Relaxed structures from a DFT study of a Ge dangling bond (backed by two Ge and one O) near the interface of SiO2 on Ge(001)

They can include metastable forms and reference structures, such as a clean host or a free molecule. Learned potentials proposed many of the starting structures, and made any amorphous part.

A reaction's end (Ge96H5O71Si30, charge +1), relaxed in r2SCAN:
202
Lattice="11.3532 0 0 0 11.3532 0 -0.0758 -0.4005 28.642" pbc="T T T"
O 11.332 5.692 0.371
O 5.64 11.212 0.366
Ge 9.828 10.112 0.636
Ge 6.931 6.861 0.806
Ge 10.269 4.373 0.888
Ge 6.698 1.108 1.043
Ge 3.644 3.691 1.039
Ge 4.505 10.04 1.037
Ge 2.001 1.846 1.096
Ge 1.135 6.79 1.141
Ge 11.169 8.575 2.148
Ge 8.43 5.462 2.158
Ge 0.05 2.732 2.292
Ge 5.646 8.332 2.311
Ge 8.435 11.266 2.272
Ge 5.46 2.725 2.353
Ge 2.705 5.463 2.424
Ge 2.854 11.289 2.36
Ge 9.816 7.019 3.576
Ge 1.329 9.836 3.637
Ge 9.892 1.322 3.653
Ge 7.021 4.108 3.653
Ge 4.185 6.937 3.706
Ge 7.089 9.77 3.712
Ge 4.221 1.267 3.868
Ge 1.316 4.11 3.872
Ge 8.451 2.712 5.084
Ge 5.634 5.537 5.106
Ge 11.218 5.613 5.101
Ge 2.741 8.392 5.071
Ge 8.472 8.357 5.125
Ge 11.293 11.241 5.092
Ge 2.768 2.688 5.226
Ge 5.664 11.175 5.168
Ge 7.067 1.281 6.544
Ge 9.829 4.167 6.517
Ge 1.334 6.984 6.525
Ge 7.029 6.961 6.536
Ge 4.169 9.781 6.528
Ge 9.89 9.797 6.521
Ge 1.326 1.275 6.574
Ge 4.216 4.134 6.556
Ge 11.265 2.742 7.925
Ge 2.776 5.562 7.937
Ge 5.594 8.368 7.934
Ge 8.47 11.206 7.944
Ge 5.621 2.695 7.955
Ge 8.429 5.551 7.967
Ge 11.289 8.389 7.967
Ge 2.757 11.208 7.956
Ge 9.87 1.307 9.331
Ge 7.014 9.792 9.345
Ge 4.186 1.271 9.369
Ge 1.357 4.133 9.353
Ge 7.015 4.13 9.376
Ge 4.193 6.966 9.373
Ge 9.857 6.964 9.391
Ge 1.351 9.802 9.387
Ge 8.425 2.673 10.745
Ge 11.264 -0.104 10.756
Ge 2.776 2.711 10.78
Ge 5.604 5.545 10.798
Ge 11.313 5.545 10.787
Ge 2.795 8.398 10.78
Ge 8.417 8.395 10.789
Ge 5.599 11.194 10.778
Ge 9.848 4.09 12.138
Ge 1.384 1.245 12.197
Ge 7.023 1.255 12.179
Ge 4.215 4.099 12.214
Ge 1.37 7.01 12.182
Ge 7.007 6.977 12.233
Ge 4.201 9.79 12.242
Ge 9.813 9.872 12.172
Ge 11.047 2.429 13.504
Ge 11.295 8.507 13.508
Ge 5.656 2.66 13.612
Ge 8.462 5.506 13.554
Ge 2.843 5.603 13.563
Ge 2.763 -0.161 13.665
Ge 8.357 -0.153 13.674
Ge 5.583 8.379 13.711
H 0.481 3.47 14.583
Ge 9.912 7.004 14.81
Ge 4.197 1.267 15.034
Ge 7.094 4.085 14.994
Ge 4.152 6.982 15.149
Ge 1.345 9.797 15.098
Ge 9.741 1.203 15.201
Ge 6.965 9.791 15.166
Ge 1.571 4.495 15.3
Ge 0.353 6.353 16.305
Ge 8.691 8.468 16.288
Ge 3.13 2.985 16.37
Ge 8.79 3.079 16.436
Ge 5.532 5.326 16.358
Ge 2.263 7.955 16.407
Ge 11.015 10.902 16.519
Ge 5.535 -0.104 16.554
H 9.938 4.083 16.564
O 10.035 9.469 16.82
O 4.327 4.162 16.933
O 6.622 1.026 17.372
O 6.525 5.695 17.788
O 10.829 6.075 17.818
O 8.277 7.699 17.807
O 4.593 10.43 17.835
O 2.465 2.33 17.874
H 2.564 8.318 17.857
O 8.375 2.733 18.127
O 5.694 8.079 18.144
O 11.291 0.001 18.212
Si 6.951 7.099 18.49
Si 7.044 1.958 18.635
O 1.239 4.494 18.743
Si 5.171 9.384 18.945
O 5.883 2.995 19.018
Si 2.218 3.283 19.162
Si 0.144 5.585 19.212
O 8.963 10.59 19.325
Si 10.565 10.741 19.538
O 3.567 3.975 19.675
O 6.427 10.005 19.718
O 0.842 6.869 19.909
O 11.091 9.254 19.88
O 7.298 1.105 19.972
O 4.06 8.902 19.992
O 10.386 4.907 20.141
O 7.281 7.031 20.089
Si 5.073 3.766 20.163
Si 7.653 10.905 20.211
O 1.623 2.411 20.379
O 5.61 5.238 20.463
O 10.857 0.379 20.778
Si 0.511 8.193 20.788
O 9.549 2.624 21.232
Si 6.886 5.885 21.182
O 8.062 4.791 21.301
O 1.869 8.893 21.328
Si 9.568 4.237 21.357
Si 3.408 8.408 21.382
O 3.379 6.782 21.495
O 5.109 2.998 21.586
O 7.886 10.633 21.777
Si 10.447 1.449 21.913
Si 1.623 2.91 21.928
O 1.683 4.557 21.852
O 11.057 7.688 22.104
Si 2.672 5.705 22.492
O 0.364 2.175 22.594
O 4.197 9.089 22.617
O 6.473 6.383 22.674
O 2.89 2.443 22.797
O 10.307 4.608 22.751
Si 4.26 3.289 22.939
O 9.676 0.664 23.099
Si 8.187 0.055 23.168
O 3.873 4.851 23.18
O 7.177 1.297 23.381
O 1.76 6.593 23.493
O 4.856 0.157 23.569
Si 0.357 7.418 23.573
Si 4.345 10.023 23.934
Si 5.808 1.279 24.233
O 5.122 2.737 24.164
Si 9.91 5.163 24.212
O 8.322 5.354 24.163
Si 7.046 6.316 24.202
O 0.613 8.861 24.239
O 7.962 10.36 24.371
O 10.674 6.564 24.46
O 7.513 7.803 24.585
O 2.897 10.198 24.611
O 5.479 9.405 24.925
Si 7.078 9.249 25.143
Si 1.619 9.512 25.307
O 10.229 4.154 25.436
O 6.116 5.71 25.405
O 6.109 1 25.805
O 8.302 2.449 26.062
O 2.193 8.324 26.249
O 0.786 10.582 26.203
Si 9.202 3.69 26.601
H 9.634 7.917 26.634
O 7.496 9.299 26.717
Si 6.889 2.047 26.765
Si 6.528 4.968 26.808
O 6.013 3.426 26.874
O 8.161 4.912 26.958
Si 8.642 8.505 27.558
Si 2.436 8.354 27.838
Si 0.806 10.861 27.801
O 9.94 3.223 27.953
O 1.674 0.845 28.071
O 5.924 5.747 28.105
O 7.237 1.447 28.21
H 3.916 3.644 28.246
O 3.943 8.806 28.191
O 2.073 6.911 28.431
O 1.457 9.509 28.478
O 10.745 -0.315 28.565
O 8.049 7.419 28.578

A reaction's end (Ge96H5O71Si30, charge +1), relaxed in r2SCAN:
202
Lattice="11.3532 0 0 0 11.3532 0 -0.0758 -0.4005 28.642" pbc="T T T"
O 11.341 5.696 0.366
O 5.649 11.216 0.369
Ge 9.826 10.119 0.63
Ge 6.941 6.861 0.801
Ge 10.274 4.377 0.874
Ge 6.7 1.115 1.05
Ge 3.651 3.696 1.042
Ge 4.511 10.045 1.036
Ge 2.009 1.85 1.094
Ge 1.138 6.794 1.147
Ge 11.171 8.582 2.146
Ge 8.437 5.463 2.156
Ge 0.058 2.74 2.287
Ge 5.657 8.336 2.306
Ge 8.442 11.273 2.273
Ge 5.463 2.729 2.36
Ge 2.71 5.466 2.428
Ge 2.861 11.294 2.361
Ge 9.822 7.025 3.576
Ge 1.334 9.842 3.636
Ge 9.902 1.33 3.652
Ge 7.028 4.113 3.654
Ge 4.194 6.942 3.704
Ge 7.096 9.776 3.712
Ge 4.225 1.272 3.874
Ge 1.322 4.115 3.876
Ge 8.462 2.723 5.083
Ge 5.643 5.544 5.106
Ge 11.227 5.624 5.104
Ge 2.751 8.4 5.068
Ge 8.482 8.366 5.126
Ge 11.304 11.252 5.093
Ge 2.775 2.695 5.235
Ge 5.673 11.183 5.171
Ge 7.079 1.294 6.542
Ge 9.841 4.176 6.519
Ge 1.345 6.996 6.528
Ge 7.039 6.968 6.535
Ge 4.177 9.787 6.528
Ge 9.902 9.81 6.523
Ge 1.335 1.281 6.584
Ge 4.229 4.142 6.562
Ge 11.273 2.753 7.932
Ge 2.785 5.569 7.94
Ge 5.606 8.373 7.932
Ge 8.486 11.229 7.943
Ge 5.637 2.705 7.964
Ge 8.443 5.564 7.969
Ge 11.308 8.412 7.973
Ge 2.771 11.212 7.964
Ge 9.885 1.32 9.347
Ge 7.023 9.813 9.327
Ge 4.202 1.276 9.374
Ge 1.373 4.136 9.36
Ge 7.043 4.137 9.384
Ge 4.201 6.977 9.373
Ge 9.875 6.981 9.387
Ge 1.361 9.825 9.41
Ge 11.29 -0.062 10.787
Ge 2.776 2.691 10.788
Ge 8.447 2.689 10.772
Ge 5.612 5.543 10.788
Ge -0.026 5.562 10.787
Ge 2.805 8.404 10.789
Ge 8.45 8.445 10.768
Ge 5.613 11.193 10.783
Ge 7.057 1.236 12.183
Ge 9.938 4.041 12.166
Ge 4.197 4.114 12.195
Ge 1.397 7.002 12.194
Ge 6.984 7.05 12.175
Ge 9.838 9.906 12.188
Ge 1.361 1.296 12.261
Ge 4.195 9.807 12.255
Ge 8.678 5.743 13.347
Ge -0.009 8.544 13.5
Ge 5.579 2.583 13.551
Ge 2.802 5.537 13.596
Ge 2.744 -0.159 13.69
Ge 8.419 -0.107 13.72
Ge 11.302 2.69 13.721
Ge 5.586 8.399 13.718
H 7.647 4.96 14.428
Ge 9.991 7.072 14.853
Ge 4.151 1.273 15.081
Ge 1.331 4.221 15.063
Ge 4.158 6.943 15.102
Ge 9.885 1.262 15.182
Ge 6.848 3.749 15.24
Ge 1.372 9.765 15.154
Ge 6.979 9.816 15.164
Ge 0.409 6.18 16.233
Ge 2.991 3.014 16.345
Ge 8.69 8.491 16.297
Ge 5.402 5.283 16.422
Ge 2.269 7.847 16.382
Ge 8.812 3.002 16.501
Ge 5.53 -0.1 16.562
H 9.719 4.229 16.573
Ge 11.04 10.912 16.557
O 9.966 9.55 16.871
O 4.053 4.29 16.997
O 6.622 1.045 17.363
O 6.471 5.679 17.787
O 10.846 6.027 17.753
O 8.27 7.645 17.774
H 2.565 8.174 17.842
O 2.381 2.308 17.855
O 4.608 10.449 17.863
O 5.695 8.088 18.115
O 8.41 2.666 18.196
O 11.3 0.009 18.254
Si 6.931 7.084 18.467
Si 7.035 1.939 18.659
O 1.274 4.522 18.74
O 5.891 3.016 18.989
Si 5.174 9.373 18.95
Si 2.18 3.256 19.154
Si 0.131 5.576 19.175
O 8.945 10.643 19.352
Si 10.55 10.753 19.57
O 3.549 3.853 19.73
O 6.434 9.956 19.748
O 0.789 6.875 19.879
O 11.038 9.25 19.9
O 7.203 1.082 20.004
O 4.055 8.875 19.98
O 10.371 4.876 20.093
O 7.256 7.017 20.066
Si 5.075 3.737 20.169
Si 7.627 10.898 20.244
O 1.512 2.418 20.359
O 5.571 5.231 20.446
O 10.857 0.362 20.827
Si 0.483 8.186 20.781
O 9.537 2.609 21.235
Si 6.861 5.868 21.156
Si 9.552 4.226 21.322
O 8.042 4.775 21.258
O 1.851 8.884 21.299
Si 3.387 8.393 21.367
O 3.352 6.768 21.483
O 5.177 2.991 21.601
O 7.875 10.634 21.807
Si 10.437 1.449 21.942
Si 1.593 2.909 21.909
O 1.655 4.555 21.855
O 11.055 7.671 22.108
Si 2.657 5.691 22.488
O 0.353 2.182 22.623
O 4.174 9.075 22.605
O 2.899 2.421 22.707
O 10.289 4.62 22.712
O 6.46 6.366 22.652
Si 4.259 3.269 22.914
O 9.658 0.677 23.131
Si 8.172 0.062 23.197
O 3.862 4.828 23.158
O 7.157 1.3 23.404
O 1.761 6.584 23.501
O 4.85 0.133 23.573
Si 0.353 7.403 23.576
Si 4.332 10 23.928
O 8.31 5.342 24.139
Si 5.781 1.267 24.247
O 5.07 2.712 24.172
Si 9.898 5.149 24.184
Si 7.039 6.309 24.178
O 0.6 8.844 24.249
O 7.945 10.364 24.399
O 10.667 6.542 24.455
O 7.513 7.799 24.549
O 2.886 10.18 24.607
O 5.465 9.374 24.915
Si 7.065 9.228 25.138
Si 1.61 9.5 25.31
O 10.216 4.128 25.4
O 6.113 5.715 25.39
O 6.085 0.999 25.822
O 8.292 2.438 26.062
O 0.785 10.578 26.204
O 2.186 8.317 26.256
Si 9.199 3.683 26.582
H 9.642 7.926 26.627
O 7.471 9.254 26.716
Si 6.877 2.051 26.768
Si 6.531 4.975 26.793
O 6.009 3.436 26.866
O 8.164 4.912 26.933
Si 8.644 8.497 27.555
Si 2.44 8.359 27.844
Si 0.808 10.863 27.802
O 9.947 3.234 27.935
O 1.68 0.846 28.069
O 5.937 5.762 28.09
O 7.23 1.464 28.218
O 3.947 8.82 28.187
H 3.929 3.651 28.25
O 2.09 6.917 28.447
O 1.458 9.512 28.483
O 10.747 -0.309 28.564
O 8.084 7.404 28.588

A reaction's end (Ge96H5O71Si30, charge +1), relaxed in r2SCAN:
202
Lattice="11.3532 0 0 0 11.3532 0 -0.0758 -0.4005 28.642" pbc="T T T"
O 11.333 5.683 0.364
O 5.632 11.207 0.363
Ge 9.836 10.111 0.606
Ge 6.924 6.859 0.787
Ge 10.269 4.364 0.875
Ge 6.699 1.101 1.027
Ge 3.653 3.688 1.027
Ge 4.505 10.031 1.037
Ge 2.005 1.844 1.085
Ge 1.135 6.785 1.126
Ge 11.165 8.571 2.139
Ge 8.428 5.463 2.15
Ge 0.052 2.724 2.29
Ge 5.463 2.721 2.349
Ge 5.646 8.32 2.316
Ge 8.442 11.253 2.257
Ge 2.709 5.457 2.414
Ge 2.849 11.284 2.36
Ge 9.887 1.316 3.641
Ge 7.02 4.107 3.643
Ge 9.812 7.019 3.565
Ge 1.321 9.831 3.627
Ge 4.179 6.931 3.701
Ge 7.091 9.765 3.7
Ge 4.219 1.264 3.86
Ge 1.316 4.111 3.862
Ge 8.448 2.709 5.083
Ge 5.626 5.53 5.111
Ge 11.212 5.613 5.105
Ge 2.734 8.389 5.072
Ge 8.471 8.354 5.131
Ge 11.29 11.239 5.095
Ge 2.768 2.688 5.233
Ge 5.665 11.172 5.17
Ge 7.065 1.28 6.542
Ge 9.826 4.16 6.512
Ge 1.326 6.985 6.525
Ge 7.026 6.953 6.529
Ge 4.167 9.776 6.518
Ge 9.886 9.799 6.519
Ge 1.324 1.27 6.571
Ge 4.214 4.13 6.564
Ge 11.258 2.734 7.936
Ge 5.59 8.364 7.94
Ge 5.626 2.693 7.979
Ge 8.426 5.545 7.978
Ge 2.761 5.554 7.951
Ge 11.285 8.396 7.984
Ge 2.761 11.2 7.967
Ge 8.467 11.207 7.963
Ge 9.868 1.303 9.35
Ge 7.005 9.789 9.345
Ge 4.183 1.266 9.373
Ge 1.345 4.121 9.361
Ge 7.03 4.122 9.396
Ge 4.186 6.961 9.365
Ge 9.852 6.965 9.388
Ge 1.343 9.813 9.398
Ge 11.272 -0.087 10.807
Ge 2.75 2.681 10.804
Ge 8.459 2.688 10.805
Ge 5.591 5.537 10.809
Ge 11.289 5.536 10.801
Ge 2.783 8.389 10.794
Ge 8.409 8.39 10.806
Ge 5.605 11.199 10.807
Ge 7.043 1.254 12.198
Ge 4.189 4.087 12.196
Ge 9.896 4.083 12.21
Ge 1.371 6.975 12.175
Ge 6.986 6.97 12.232
Ge 4.175 9.797 12.235
Ge 9.799 9.878 12.175
Ge 1.331 1.29 12.269
Ge 11.274 8.477 13.507
Ge 5.65 2.675 13.629
Ge 2.786 5.524 13.605
Ge 8.406 5.468 13.581
Ge 2.741 -0.158 13.694
Ge 8.436 -0.088 13.743
Ge 5.559 8.38 13.708
Ge 11.239 2.662 13.751
Ge 9.898 6.958 14.793
Ge 4.193 1.276 15.041
Ge 7.187 3.934 15.06
Ge 1.308 4.205 15.059
Ge 4.136 6.94 15.099
Ge 1.319 9.752 15.087
Ge 6.964 9.808 15.117
Ge 9.708 1.407 15.269
Ge 0.346 6.168 16.217
Ge 8.666 8.449 16.249
Ge 3.039 3.012 16.311
Ge 5.544 5.259 16.312
Ge 2.22 7.851 16.361
Ge 5.564 -0.084 16.548
Ge 10.961 10.937 16.495
Ge 9.111 3.488 16.755
O 9.928 9.541 16.775
O 4.217 4.22 16.853
O 6.686 1.007 17.362
O 6.473 5.678 17.776
O 10.838 6.063 17.774
O 8.252 7.667 17.762
H 2.519 8.199 17.817
O 4.617 10.448 17.822
O 2.459 2.36 17.857
O 5.677 8.075 18.132
O 0.01 -0.13 18.204
O 8.329 2.825 18.221
H 11.152 2.125 18.416
Si 6.925 7.082 18.459
Si 7.028 1.972 18.623
H 10.72 2.639 18.732
O 1.28 4.545 18.723
Si 5.179 9.392 18.928
O 5.801 2.955 18.957
Si 2.235 3.318 19.142
Si 0.155 5.603 19.176
O 8.968 10.661 19.297
Si 10.57 10.726 19.537
O 3.57 4.026 19.669
O 6.45 9.987 19.7
O 0.828 6.89 19.883
O 7.248 1.117 19.973
O 4.057 8.934 19.976
O 11.001 9.229 19.951
Si 5.069 3.752 20.135
O 10.416 4.895 20.116
O 7.281 7.02 20.055
Si 7.648 10.927 20.188
O 1.659 2.443 20.371
O 5.647 5.202 20.456
O 10.896 0.39 20.75
Si 0.497 8.183 20.798
O 9.57 2.625 21.223
Si 6.911 5.878 21.158
Si 9.6 4.239 21.341
O 8.101 4.804 21.294
O 1.857 8.902 21.307
Si 3.401 8.425 21.355
O 3.386 6.799 21.469
O 5.103 2.967 21.551
O 7.9 10.639 21.752
Si 10.475 1.448 21.891
Si 1.644 2.928 21.922
O 1.697 4.576 21.861
O 11.087 7.638 22.124
Si 2.706 5.716 22.478
O 0.387 2.179 22.578
O 4.186 9.101 22.598
O 10.336 4.608 22.739
O 6.502 6.383 22.652
O 2.9 2.462 22.809
Si 4.282 3.292 22.912
Si 8.211 0.055 23.141
O 9.703 0.656 23.073
O 3.92 4.861 23.142
O 7.205 1.299 23.367
O 4.871 0.167 23.541
O 1.821 6.601 23.509
Si 0.401 7.397 23.586
Si 4.354 10.036 23.909
O 5.156 2.748 24.136
Si 5.828 1.285 24.204
Si 9.942 5.154 24.202
O 8.357 5.368 24.157
Si 7.071 6.316 24.177
O 0.633 8.853 24.236
O 7.983 10.36 24.347
O 10.732 6.534 24.483
O 7.525 7.806 24.57
O 2.913 10.217 24.604
O 5.491 9.414 24.895
Si 7.089 9.255 25.113
Si 1.64 9.518 25.293
O 10.24 4.133 25.425
O 6.138 5.705 25.379
O 6.112 1.001 25.782
O 8.306 2.442 26.054
O 2.22 8.334 26.238
O 0.799 10.582 26.192
Si 9.209 3.681 26.587
H 9.613 7.878 26.622
Si 6.888 2.044 26.746
O 7.5 9.306 26.693
Si 6.541 4.966 26.783
O 6.019 3.427 26.861
O 8.172 4.907 26.951
Si 8.635 8.503 27.536
Si 2.444 8.351 27.827
Si 0.818 10.861 27.788
O 9.942 3.213 27.945
O 1.686 0.846 28.061
O 5.932 5.753 28.077
O 7.228 1.44 28.194
H 3.926 3.642 28.234
O 3.952 8.782 28.201
O 2.059 6.908 28.409
O 1.471 9.511 28.469
O 10.76 -0.313 28.557
O 8.032 7.458 28.596

A reaction's end (Ge96H5O71Si30, charge +1), relaxed in r2SCAN:
202
Lattice="11.3532 0 0 0 11.3532 0 -0.0758 -0.4005 28.642" pbc="T T T"
O 11.337 5.692 0.371
O 5.647 11.212 0.373
Ge 9.829 10.116 0.631
Ge 6.934 6.86 0.806
Ge 10.271 4.372 0.88
Ge 3.65 3.691 1.047
Ge 4.512 10.041 1.047
Ge 6.698 1.112 1.052
Ge 2.008 1.847 1.103
Ge 1.137 6.79 1.145
Ge 11.17 8.577 2.148
Ge 8.431 5.458 2.157
Ge 0.055 2.735 2.292
Ge 5.654 8.332 2.317
Ge 8.442 11.269 2.273
Ge 5.462 2.725 2.364
Ge 2.708 5.464 2.429
Ge 2.859 11.289 2.367
Ge 9.817 7.018 3.575
Ge 1.331 9.836 3.64
Ge 9.899 1.324 3.657
Ge 7.025 4.108 3.66
Ge 4.189 6.937 3.711
Ge 7.097 9.771 3.716
Ge 4.224 1.266 3.878
Ge 1.32 4.111 3.878
Ge 8.457 2.713 5.09
Ge 5.636 5.538 5.113
Ge 11.218 5.616 5.104
Ge 2.744 8.393 5.074
Ge 8.479 8.357 5.13
Ge 11.298 11.244 5.097
Ge 2.773 2.688 5.236
Ge 5.671 11.176 5.173
Ge 9.836 4.168 6.523
Ge 1.332 6.988 6.529
Ge 7.033 6.961 6.54
Ge 4.173 9.782 6.53
Ge 9.896 9.801 6.527
Ge 1.332 1.274 6.584
Ge 7.074 1.283 6.55
Ge 4.221 4.135 6.569
Ge 11.271 2.742 7.933
Ge 2.763 5.556 7.939
Ge 5.598 8.368 7.935
Ge 5.634 2.699 7.968
Ge 8.435 5.553 7.973
Ge 11.298 8.402 7.978
Ge 2.766 11.207 7.966
Ge 8.477 11.211 7.951
Ge 9.879 1.308 9.343
Ge 7.017 9.794 9.345
Ge 4.195 1.273 9.376
Ge 1.357 4.127 9.372
Ge 7.041 4.124 9.393
Ge 4.182 6.966 9.358
Ge 9.865 6.969 9.391
Ge 1.357 9.815 9.409
Ge 11.287 -0.072 10.784
Ge 2.773 2.691 10.796
Ge 8.462 2.679 10.777
Ge 5.583 5.534 10.769
Ge 11.297 5.542 10.797
Ge 2.802 8.396 10.788
Ge 8.427 8.403 10.787
Ge 5.611 11.198 10.784
Ge 7.046 1.252 12.185
Ge 4.211 4.096 12.205
Ge 9.891 4.075 12.194
Ge 1.388 6.979 12.178
Ge 6.964 6.991 12.182
Ge 4.196 9.806 12.243
Ge 9.819 9.896 12.172
Ge 1.353 1.295 12.259
Ge 8.357 5.464 13.485
Ge -0.027 8.515 13.476
Ge 5.648 2.641 13.598
Ge 2.821 5.553 13.59
Ge 2.755 -0.157 13.676
Ge 8.41 -0.112 13.704
Ge 11.262 2.671 13.712
Ge 5.592 8.396 13.695
Ge 9.725 7.105 14.623
Ge 4.221 1.245 15.048
Ge 7.067 4.047 15.013
Ge 1.426 4.12 15.021
Ge 4.185 6.959 15.105
Ge 1.331 9.78 15.118
Ge 9.834 1.264 15.188
Ge 6.991 9.801 15.16
H 10.815 6.12 15.305
Ge 3.104 2.968 16.32
Ge 8.691 8.479 16.327
Ge 8.801 3.077 16.445
Ge 5.498 5.303 16.355
Ge 0.738 6.033 16.424
Ge 2.339 7.939 16.373
Ge 11.011 10.912 16.542
Ge 5.559 -0.115 16.555
H 9.879 4.154 16.586
O 10.046 9.46 16.843
O 4.188 4.245 16.916
O 6.654 1.004 17.377
O 2.422 2.343 17.838
O 6.472 5.689 17.795
O 10.918 6.087 17.753
O 8.314 7.609 17.797
H 2.583 8.244 17.847
O 4.601 10.438 17.839
O 8.372 2.746 18.139
O 5.75 8.122 18.117
O 11.28 0.001 18.239
Si 6.949 7.082 18.478
Si 7.047 1.957 18.632
O 1.282 4.554 18.722
Si 5.18 9.39 18.946
O 5.866 2.986 18.984
Si 2.203 3.284 19.132
Si 0.139 5.601 19.204
O 8.939 10.592 19.333
Si 10.541 10.743 19.557
O 3.558 3.911 19.705
O 6.398 10.024 19.767
O 0.809 6.881 19.92
O 11.061 9.256 19.904
O 7.289 1.122 19.984
O 4.058 8.86 19.96
O 10.372 4.888 20.091
O 7.261 7.031 20.08
Si 5.079 3.745 20.155
Si 7.637 10.921 20.232
O 1.53 2.443 20.331
O 5.594 5.23 20.441
O 10.832 0.372 20.803
Si 0.498 8.205 20.805
O 9.54 2.626 21.23
Si 6.867 5.878 21.165
Si 9.558 4.239 21.33
O 8.053 4.793 21.269
O 1.869 8.898 21.315
Si 3.405 8.398 21.363
O 3.363 6.774 21.484
O 5.164 2.996 21.586
O 1.66 4.565 21.838
O 7.891 10.655 21.794
Si 10.435 1.457 21.928
Si 1.6 2.918 21.888
O 11.056 7.695 22.123
Si 2.661 5.698 22.484
O 0.361 2.184 22.592
O 4.206 9.084 22.588
O 2.897 2.427 22.696
O 10.302 4.631 22.715
O 6.457 6.369 22.659
Si 4.258 3.273 22.906
O 9.666 0.692 23.127
Si 8.181 0.073 23.19
O 3.86 4.831 23.156
O 7.164 1.31 23.401
O 1.762 6.587 23.496
O 4.858 0.141 23.563
Si 0.356 7.409 23.588
Si 4.348 10.005 23.916
O 8.315 5.347 24.137
Si 5.787 1.274 24.241
O 5.074 2.717 24.161
Si 9.902 5.153 24.19
Si 7.043 6.314 24.183
O 0.606 8.846 24.264
O 7.955 10.369 24.386
O 10.672 6.545 24.465
O 7.521 7.803 24.549
O 2.895 10.176 24.585
O 5.477 9.383 24.909
Si 7.077 9.236 25.134
Si 1.628 9.505 25.312
O 10.215 4.127 25.402
O 6.117 5.719 25.393
O 6.086 1.003 25.815
O 8.292 2.438 26.064
O 0.807 10.586 26.204
O 2.211 8.325 26.255
Si 9.199 3.682 26.586
H 9.637 7.911 26.633
O 7.485 9.266 26.711
Si 6.876 2.051 26.768
Si 6.531 4.976 26.796
O 6.008 3.437 26.862
O 8.164 4.912 26.934
Si 8.644 8.496 27.558
Si 2.445 8.354 27.847
Si 0.816 10.863 27.804
O 9.946 3.231 27.939
O 1.683 0.846 28.076
O 5.934 5.759 28.093
O 7.223 1.461 28.217
O 3.951 8.804 28.203
H 3.927 3.643 28.255
O 2.076 6.911 28.435
O 1.464 9.51 28.482
O 10.75 -0.315 28.558
O 8.068 7.412 28.59
